Relaxed structures: MoInF6

In MoInF6, one Mo atom in 4 was replaced by Nb or W. All runs used one cell of 32 atoms, in which the atoms and the lattice relaxed.

MoInF6 (R-3), spin-polarized, relaxed in HSE06:
{"group": "R-3", "cell": {"a": 5.52, "c": 14.313}, "sites": [["F", "18f", 0.0027, 0.5999, 0.2496], ["In", "3a", 0, 0, 0], ["Mo", "3b", 0, 0, 0.5]]}

MoInF6 (R-3), spin-polarized, relaxed in PBEsol:
{"group": "R-3", "cell": {"a": 5.305, "c": 14.442}, "sites": [["F", "18f", 0.0056, 0.3738, 0.2495], ["In", "3a", 0, 0, 0], ["Mo", "3b", 0, 0, 0.5]]}

MoInF6 (R-3), spin-polarized, relaxed in r2SCAN:
{"group": "R-3", "cell": {"a": 5.22, "c": 14.593}, "sites": [["F", "18f", 0.0034, 0.363, 0.2499], ["In", "3a", 0, 0, 0], ["Mo", "3b", 0, 0, 0.5]]}

Nb substituting for Mo in MoInF6 (R-3), 1 in 4, spin-polarized, relaxed in HSE06:
{"group": "R-3", "cell": {"a": 11.054, "c": 14.414}, "sites": [["F", "18f", 0.001, 0.7022, 0.2474], ["F", "18f", 0.002, 0.7983, 0.75], ["F", "18f", 0.0311, 0.8676, 0.4134], ["F", "18f", 0.0373, 0.1683, 0.9166], ["In", "3a", 0, 0, 0], ["In", "9e", 0, 0.5, 0], ["Mo", "9d", 0, 0.5, 0.5], ["Nb", "3b", 0, 0, 0.5]]}

Nb substituting for Mo in MoInF6 (R-3), 1 in 4, spin-polarized, relaxed in PBEsol:
{"group": "R-3", "cell": {"a": 10.644, "c": 14.554}, "sites": [["F", "18f", 0.0007, 0.314, 0.7525], ["F", "18f", 0.003, 0.8143, 0.7506], ["F", "18f", 0.015, 0.8557, 0.4146], ["F", "18f", 0.0228, 0.1701, 0.9167], ["In", "3a", 0, 0, 0], ["In", "9e", 0, 0.5, 0], ["Mo", "9d", 0, 0.5, 0.5], ["Nb", "3b", 0, 0, 0.5]]}

Nb substituting for Mo in MoInF6 (R-3), 1 in 4, spin-polarized, relaxed in r2SCAN:
{"group": "R-3", "cell": {"a": 10.45, "c": 14.686}, "sites": [["F", "18f", 0.0004, 0.6814, 0.2481], ["F", "18f", 0.0017, 0.819, 0.7503], ["F", "18f", 0.0108, 0.8481, 0.4134], ["F", "18f", 0.0166, 0.169, 0.9171], ["In", "3a", 0, 0, 0], ["In", "9e", 0, 0.5, 0], ["Mo", "9d", 0, 0.5, 0.5], ["Nb", "3b", 0, 0, 0.5]]}

W substituting for Mo in MoInF6 (R-3), 1 in 4, spin-polarized, relaxed in HSE06:
{"group": "R-3", "cell": {"a": 11.013, "c": 14.349}, "sites": [["F", "18f", 0.0005, 0.3004, 0.7511], ["F", "18f", 0.0017, 0.8006, 0.7501], ["F", "18f", 0.0306, 0.8658, 0.416], ["F", "18f", 0.0344, 0.1682, 0.9164], ["In", "3a", 0, 0, 0], ["In", "9e", 0, 0.5, 0], ["Mo", "9d", 0, 0.5, 0.5], ["W", "3b", 0, 0, 0.5]]}

W substituting for Mo in MoInF6 (R-3), 1 in 4, spin-polarized, relaxed in PBEsol:
{"group": "R-3", "cell": {"a": 10.515, "c": 14.608}, "sites": [["F", "18f", 0.0017, 0.3176, 0.7517], ["F", "18f", 0.0028, 0.8173, 0.751], ["F", "18f", 0.0121, 0.8526, 0.4152], ["F", "18f", 0.0192, 0.1702, 0.9166], ["In", "3a", 0, 0, 0], ["In", "9e", 0, 0.5, 0], ["Mo", "9d", 0, 0.5, 0.5], ["W", "3b", 0, 0, 0.5]]}

W substituting for Mo in MoInF6 (R-3), 1 in 4, spin-polarized, relaxed in r2SCAN (doubtful: it relaxed to a cell whose proportions differ from the given one's by over 8%):
{"group": "R-3", "cell": {"a": 10.391, "c": 14.704}, "sites": [["F", "18f", 0.0008, 0.3203, 0.7509], ["F", "18f", 0.001, 0.8197, 0.7507], ["F", "18f", 0.0103, 0.8486, 0.4142], ["F", "18f", 0.0149, 0.1689, 0.9169], ["In", "3a", 0, 0, 0], ["In", "9e", 0, 0.5, 0], ["Mo", "9d", 0, 0.5, 0.5], ["W", "3b", 0, 0, 0.5]]}
